Relaxed crystal structures

Li2CdSiS4 (Pmn21), relaxed in HSE06:
{"group": "Pmn2_1", "cell": {"a": 7.674, "b": 6.814, "c": 6.337}, "sites": [["Li", "4b", 0.2456, 0.1706, 0], ["Cd", "2a", 0, 0.3557, 0.4999], ["Si", "2a", 0, 0.6759, 1.0007], ["S", "2a", 0, 0.3772, 0.9032], ["S", "2a", 0, 0.6943, 0.3362], ["S", "4b", 0.2229, 0.8279, 0.8834]]}

Na2CdSiS4 (Pmn21), relaxed in HSE06:
{"group": "Pmn2_1", "cell": {"a": 7.731, "b": 7.653, "c": 6.644}, "sites": [["Na", "4b", 0.2421, 0.1639, 0], ["Cd", "2a", 0, 0.3704, 0.5024], ["Si", "2a", 0, 0.664, 1.0057], ["S", "2a", 0, 0.4074, 0.887], ["S", "2a", 0, 0.6595, 0.3247], ["S", "4b", 0.2242, 0.8086, 0.9131]]}

Li2CdHfS4 (Pmn21), relaxed in HSE06:
{"group": "Pmn2_1", "cell": {"a": 8.067, "b": 7.059, "c": 6.502}, "sites": [["Li", "4b", 0.2484, 0.1659, 0], ["Cd", "2a", 0, 0.3406, 0.5017], ["Hf", "2a", 0, 0.67, 0.0022], ["S", "2a", 0, 0.345, 0.8956], ["S", "2a", 0, 0.681, 0.3701], ["S", "4b", 0.241, 0.8338, 0.8797]]}

CaMg2CdS4 (Pmn21), relaxed in HSE06:
{"group": "Pmn2_1", "cell": {"a": 8.355, "b": 7.304, "c": 6.629}, "sites": [["Mg", "4b", 0.2517, 0.1624, 0], ["Cd", "2a", 0, 0.3235, 0.5026], ["Ca", "2a", 0, 0.6649, 0.9939], ["S", "2a", 0, 0.3067, 0.8875], ["S", "2a", 0, 0.6665, 0.4106], ["S", "4b", 0.2601, 0.8502, 0.8686]]}

K2CdSiS4 (Pmmn), relaxed in HSE06:
{"group": "Pmmn", "origin": 2, "cell": {"a": 6.944, "b": 11.28, "c": 6.251}, "sites": [["K", "4e", 0.25, 0.5511, 0.1638], ["Cd", "2a", 0.25, 0.25, 0.3934], ["Si", "2a", 0.25, 0.25, 0.8863], ["S", "4e", 0.25, 0.095, 0.6881], ["S", "4f", 0.0052, 0.25, 0.0902]]}

Mg3CdS4 (P63mc), relaxed in HSE06:
{"group": "P6_3mc", "cell": {"a": 8.125, "c": 6.539}, "sites": [["Cd", "2b", "1/3", "2/3", 0], ["Mg", "6c", 0.834, 0.166, -0.0017], ["S", "2b", "1/3", "2/3", 0.3909], ["S", "6c", 0.8375, 0.1625, 0.3738]]}

Mg3CdS4 (R-3m), relaxed in HSE06:
{"group": "R-3m", "cell": {"a": 3.722, "c": 36.491}, "sites": [["Cd", "3a", 0, 0, 0], ["Mg", "3b", 0, 0, 0.5], ["Mg", "6c", 0, 0, 0.2482], ["S", "6c", 0, 0, 0.3781], ["S", "6c", 0, 0, 0.1259]]}
